Relaxed structures from a DFT study of a free-standing (-111) film of 5 cation layers cut from monoclinic (P21/c) HfO2; with 2 × (O replaced by NH) on each face per 44 Å² cell

They can include metastable forms, forms that only their symmetry keeps from distorting, and reference structures, such as a clean host or a free molecule. Many lattices were held, and may come from another functional. Learned potentials proposed many of the starting structures, and made any amorphous part.

A film (4 H, 20 Hf, 4 N and 36 O atoms), relaxed in r2SCAN+rVV10:
64
Lattice="6.6928 0 0 3.2212 6.5086 0 0 0 30.7" pbc="T T F"
H 8.345 3.495 7.015
H 8.2 5.13 6.986
N 8.455 4.339 7.568
O 5.482 3.544 8.225
O 0.323 0.056 8.29
O 3.348 2.359 8.678
Hf 3.618 4.46 8.755
O 7.248 6.439 8.919
Hf 5.382 1.553 8.981
Hf 2.048 0.881 9.261
Hf 7.018 4.394 9.381
N 7.284 2.28 9.71
O 5.132 5.354 9.988
O 2.325 4.589 10.265
O 5.056 1.814 10.931
O 2.359 1.086 11.328
O 6.85 4.239 11.558
Hf 7.062 2.035 11.803
O 0.179 0.002 12.027
Hf 5.335 5.603 12.139
Hf 8.802 4.946 12.291
O 4.033 4.047 12.379
Hf 3.832 2.029 12.574
O 7.306 6.359 12.882
O 1.876 2.925 13.053
O 5.747 2.199 13.419
O 5.137 5.982 14.125
O 9.038 5.198 14.482
O 3.598 1.79 14.703
Hf 7.069 6.115 15.006
O 6.878 4.092 15.171
Hf 2.106 3.2 15.277
Hf 5.58 2.53 15.423
O 7.501 1.638 15.528
Hf 3.838 6.124 15.693
O 4.088 3.94 15.997
O 5.34 0.532 16.218
O 5.77 6.258 16.574
O 1.939 3.531 17.28
O 5.81 2.806 17.646
O 3.601 5.88 17.817
Hf 3.854 3.702 18.125
O 3.653 1.684 18.32
Hf 5.577 0.784 18.409
Hf 2.351 0.127 18.56
O 7.507 5.728 18.673
Hf 7.317 3.695 18.896
O 0.835 1.491 19.141
O 5.326 4.644 19.371
O 2.63 3.915 19.769
O 5.361 1.141 20.435
O 2.553 0.376 20.712
N 7.095 3.45 20.99
Hf 0.668 1.335 21.318
Hf 5.638 4.848 21.438
Hf 2.303 4.176 21.719
O 3.658 5.799 21.781
Hf 4.068 1.269 21.945
O 4.337 3.37 22.022
O 7.361 5.674 22.41
O 2.203 2.185 22.475
N 5.924 1.39 23.131
H 6.178 0.6 23.714
H 6.033 2.235 23.684

A film (4 H, 20 Hf, 4 N and 36 O atoms), relaxed in r2SCAN+rVV10:
64
Lattice="6.6928 0 0 3.2212 6.5086 0 0 0 30.7" pbc="T T F"
H 8.363 3.496 7.007
H 8.219 5.131 6.977
N 8.473 4.34 7.56
O 5.501 3.546 8.216
O 0.342 0.057 8.281
O 3.367 2.36 8.668
Hf 3.636 4.461 8.746
O 7.268 6.44 8.91
Hf 5.402 1.554 8.97
Hf 2.067 0.882 9.252
Hf 7.036 4.395 9.373
N 7.303 2.281 9.7
O 5.151 5.355 9.979
O 2.343 4.589 10.256
O 5.075 1.815 10.92
O 2.379 1.087 11.319
O 6.87 4.24 11.55
Hf 7.081 2.036 11.794
O 0.198 0.003 12.015
Hf 5.354 5.604 12.132
Hf 8.821 4.948 12.282
O 4.053 4.047 12.371
Hf 3.854 2.028 12.563
O 7.325 6.36 12.874
O 1.896 2.925 13.045
O 5.767 2.198 13.409
O 5.154 5.985 14.117
O 9.061 5.199 14.472
O 3.619 1.794 14.693
Hf 7.088 6.116 14.999
O 6.896 4.094 15.156
Hf 2.128 3.202 15.258
Hf 5.597 2.532 15.416
O 0.83 1.642 15.524
Hf 3.859 6.125 15.691
O 4.101 3.94 16.003
O 5.363 0.531 16.207
O 5.789 6.256 16.565
O 1.95 3.556 17.264
O 5.833 2.808 17.621
O 3.626 5.886 17.826
Hf 3.869 3.712 18.142
O 3.67 1.696 18.308
Hf 5.599 0.799 18.406
Hf 2.372 0.13 18.56
O 7.527 5.738 18.646
Hf 7.343 3.711 18.837
O 0.862 1.52 19.125
O 5.376 4.618 19.362
O 2.596 3.932 19.767
O 5.401 1.153 20.422
O 2.564 0.369 20.675
O 7.088 3.39 20.918
Hf 0.701 1.283 21.308
Hf 5.671 4.859 21.476
Hf 2.337 4.212 21.757
O 3.737 5.793 21.763
Hf 4.101 1.193 21.958
O 4.386 3.378 22.085
O 2.199 2.2 22.405
N 7.43 5.588 22.374
N 5.999 1.409 23.096
H 6.085 2.279 23.613
H 6.241 0.648 23.723

A film (4 H, 20 Hf, 4 N and 36 O atoms), relaxed in r2SCAN+rVV10:
64
Lattice="6.6928 0 0 3.2212 6.5086 0 0 0 30.8" pbc="T T F"
H 8.245 5.134 7.013
H 8.407 3.507 7.055
N 8.496 4.353 7.611
O 5.556 3.457 8.244
O 0.291 0.16 8.378
O 3.375 2.39 8.847
Hf 3.666 4.467 8.846
O 7.234 6.47 8.823
Hf 5.366 1.541 9.021
Hf 2.081 0.814 9.319
Hf 7.011 4.446 9.411
O 7.308 2.29 9.794
N 5.186 5.356 10.008
O 8.984 4.636 10.303
O 5.123 1.786 10.982
O 2.353 1.138 11.373
O 6.885 4.166 11.62
Hf 7.077 2.014 11.915
Hf 5.352 5.566 12.126
O 3.415 6.495 12.083
Hf 8.815 4.931 12.348
O 4.045 4.015 12.433
Hf 3.848 2.002 12.623
O 7.309 6.339 12.9
O 1.891 2.904 13.137
O 5.773 2.148 13.479
O 5.143 5.995 14.165
O 9.045 5.192 14.53
O 3.62 1.78 14.746
Hf 7.058 6.098 15.058
O 6.88 4.072 15.195
Hf 2.118 3.194 15.313
Hf 5.586 2.513 15.487
O 0.823 1.635 15.606
Hf 3.867 6.117 15.742
O 4.084 3.926 16.054
O 5.352 0.515 16.27
O 5.782 6.221 16.635
O 1.93 3.559 17.321
O 5.812 2.803 17.664
O 3.616 5.877 17.901
Hf 3.856 3.704 18.177
O 3.659 1.691 18.367
Hf 5.582 0.776 18.452
Hf 2.35 0.141 18.675
O 7.509 5.721 18.717
Hf 7.319 3.693 18.885
O 0.818 1.541 19.18
O 5.35 4.568 19.427
O 2.58 3.92 19.818
O 5.412 1.071 20.497
N 2.516 0.35 20.793
O 7.087 3.417 21.006
Hf 0.69 1.26 21.389
Hf 5.621 4.893 21.481
Hf 2.335 4.166 21.78
Hf 4.036 1.24 21.953
O 4.327 3.317 21.953
O 3.689 5.745 21.978
O 7.41 5.546 22.423
O 2.145 2.25 22.556
N 5.897 1.353 23.189
H 5.987 2.199 23.745
H 6.149 0.572 23.787

A film (4 H, 20 Hf, 4 N and 36 O atoms), relaxed in r2SCAN+rVV10:
64
Lattice="6.6928 0 0 3.2212 6.5086 0 0 0 30.8" pbc="T T F"
H 8.249 5.152 7.016
H 8.41 3.526 7.054
N 8.5 4.37 7.612
O 5.561 3.472 8.247
O 0.294 0.18 8.381
Hf 3.67 4.484 8.847
O 7.236 6.487 8.824
O 3.379 2.408 8.855
Hf 5.37 1.557 9.027
Hf 2.084 0.832 9.324
Hf 7.015 4.464 9.413
O 7.311 2.307 9.802
N 5.189 5.373 10.009
O 8.986 4.658 10.303
O 5.127 1.796 10.989
O 2.356 1.152 11.379
O 6.888 4.182 11.622
Hf 7.079 2.029 11.923
O 0.197 0.001 12.095
Hf 5.355 5.581 12.127
Hf 8.819 4.941 12.347
O 4.046 4.028 12.422
Hf 3.85 2.019 12.63
O 7.315 6.351 12.903
O 1.894 2.918 13.142
O 5.774 2.173 13.488
O 5.149 5.989 14.167
O 9.049 5.196 14.531
O 3.622 1.79 14.749
Hf 7.069 6.105 15.048
O 6.888 4.082 15.218
Hf 2.122 3.198 15.329
Hf 5.588 2.523 15.502
O 0.827 1.638 15.606
Hf 3.861 6.119 15.739
O 4.091 3.932 16.069
O 5.353 0.522 16.268
O 5.787 6.241 16.625
O 1.939 3.558 17.333
O 5.824 2.803 17.686
O 3.621 5.88 17.886
Hf 3.857 3.709 18.21
O 3.661 1.689 18.363
Hf 5.591 0.787 18.465
Hf 2.363 0.123 18.62
O 7.517 5.732 18.715
Hf 7.333 3.704 18.905
O 0.853 1.513 19.187
O 5.367 4.611 19.427
O 2.587 3.923 19.835
O 5.391 1.146 20.482
O 2.554 0.362 20.737
O 7.077 3.382 20.984
Hf 0.691 1.275 21.37
Hf 5.66 4.853 21.54
Hf 2.326 4.205 21.825
O 3.727 5.786 21.827
Hf 4.091 1.186 22.02
O 4.376 3.371 22.15
N 7.419 5.581 22.439
O 2.189 2.192 22.468
N 5.989 1.401 23.158
H 6.075 2.27 23.676
H 6.23 0.639 23.784

A film (4 H, 20 Hf, 4 N and 36 O atoms), relaxed in r2SCAN+rVV10:
64
Lattice="6.6928 0 0 3.2212 6.5086 0 0 0 30.8" pbc="T T F"
H 8.167 5.071 7.019
H 8.322 3.44 7.128
N 8.408 4.31 7.645
O 5.515 3.518 8.336
N 0.285 0.13 8.367
O 3.328 2.34 8.656
Hf 3.614 4.525 8.783
Hf 5.378 1.506 8.982
O 7.199 6.434 8.979
Hf 2.044 0.859 9.265
Hf 7.013 4.436 9.434
O 7.32 2.328 9.822
O 5.15 5.349 10.066
O 2.314 4.564 10.319
O 5.119 1.787 10.973
O 2.338 1.1 11.379
O 6.853 4.199 11.617
Hf 7.065 2.008 11.904
O 3.408 6.489 12.092
Hf 5.342 5.589 12.182
Hf 8.809 4.921 12.335
O 4.045 4.023 12.434
Hf 3.848 2.005 12.597
O 7.309 6.34 12.916
O 1.882 2.91 13.12
O 5.766 2.16 13.476
O 5.143 5.974 14.177
O 9.047 5.187 14.533
O 3.614 1.781 14.737
Hf 7.075 6.102 15.052
O 6.882 4.077 15.209
Hf 2.12 3.187 15.315
Hf 5.583 2.518 15.485
O 0.82 1.628 15.591
Hf 3.848 6.112 15.747
O 4.088 3.924 16.063
O 5.348 0.518 16.267
O 5.78 6.239 16.623
O 1.936 3.544 17.323
O 5.82 2.794 17.68
O 3.614 5.872 17.884
Hf 3.854 3.699 18.202
O 3.658 1.682 18.366
Hf 5.587 0.783 18.465
Hf 2.36 0.115 18.617
O 7.514 5.724 18.707
Hf 7.33 3.696 18.896
O 0.849 1.505 19.183
O 5.364 4.604 19.421
O 2.583 3.917 19.827
O 5.388 1.138 20.48
O 2.551 0.355 20.733
O 7.075 3.376 20.977
Hf 0.689 1.268 21.366
Hf 5.658 4.845 21.534
Hf 2.324 4.198 21.817
O 3.724 5.778 21.822
Hf 4.088 1.179 22.016
O 4.374 3.363 22.143
N 7.417 5.573 22.433
O 2.186 2.185 22.464
N 5.986 1.394 23.155
H 6.072 2.264 23.672
H 6.227 0.633 23.781
